Relaxed point defects in ZrSi (Cmcm)

Each is one defect in a periodic cell, named by the atoms that it adds and removes. Nearby atoms may have rearranged, and its site needn't be the most stable one. Unless it was free, the lattice is the bulk crystal's, which may come from another functional.

One interstitial N atom (NSi32Zr32), relaxed in r2SCAN with the lattice free:
65
Lattice="7.569 0 7.5101 0 -9.9851 -7.5101 15.1381 -19.9703 -15.0202" pbc="T T T"
Si 17.033 -29.166 -19.719
Zr 13.248 -26.379 -19.716
Si 15.154 -25.751 -17.857
Si 20.817 -29.092 -15.964
Zr 17.045 -26.41 -15.964
Si 15.24 -24.289 -15.964
N 13.248 -22.307 -15.964
Zr 11.328 -21.421 -15.964
Zr 15.169 -21.421 -15.964
Si 18.923 -25.709 -14.085
Zr 17.04 -23.491 -14.081
Si 13.248 -20.61 -14.034
Si 18.931 -24.16 -12.198
Zr 15.136 -21.393 -12.223
Zr 18.93 -21.393 -12.194
Si 9.464 -19.18 -12.209
Si 13.248 -19.135 -12.184
Zr 5.679 -16.394 -12.212
Zr 9.464 -16.411 -12.209
Zr 20.817 -23.479 -10.264
Si 17.016 -20.737 -10.338
Zr 11.355 -18.512 -10.33
Zr 15.142 -18.512 -10.33
Si 11.343 -15.766 -10.347
Si 7.573 -15.724 -10.332
Si 13.248 -19.181 -8.454
Si 17.021 -19.181 -8.454
Zr 9.451 -16.425 -8.454
Zr 13.248 -16.401 -8.454
Si 11.256 -14.304 -8.454
Si 7.564 -14.174 -8.454
Zr 3.798 -11.414 -8.454
Zr 7.561 -11.414 -8.454
Zr 15.142 -18.512 -6.577
Zr 18.917 -18.49 -6.575
Si 11.343 -15.766 -6.561
Si 15.154 -15.766 -6.561
Zr 9.457 -13.506 -6.571
Zr 13.248 -13.494 -6.644
Si 9.447 -10.751 -6.569
Si 5.679 -10.743 -6.574
Si 11.362 -14.175 -4.71
Si 15.135 -14.175 -4.71
Zr 7.567 -11.408 -4.684
Zr 11.361 -11.408 -4.713
Si 5.679 -9.15 -4.724
Zr 1.895 -6.426 -4.699
Si 5.679 -10.625 -2.873
Zr 13.248 -13.51 -2.833
Zr 17.026 -13.506 -2.826
Si 9.48 -10.751 -2.828
Si 13.248 -10.743 -2.823
Zr 3.779 -8.505 -2.822
Zr 7.58 -8.505 -2.822
Si 3.785 -5.739 -2.822
Si 9.476 -9.196 -0.944
Zr 5.679 -6.405 -0.944
Si 3.795 -4.189 -0.944
Zr 7.58 -8.505 0.935
Zr 11.355 -8.527 0.933
Si 7.573 -5.739 0.935
Zr 5.679 -3.524 0.945
Si 1.911 -0.766 0.941
Si 7.566 -4.19 2.822
Zr 9.471 -3.521 4.684
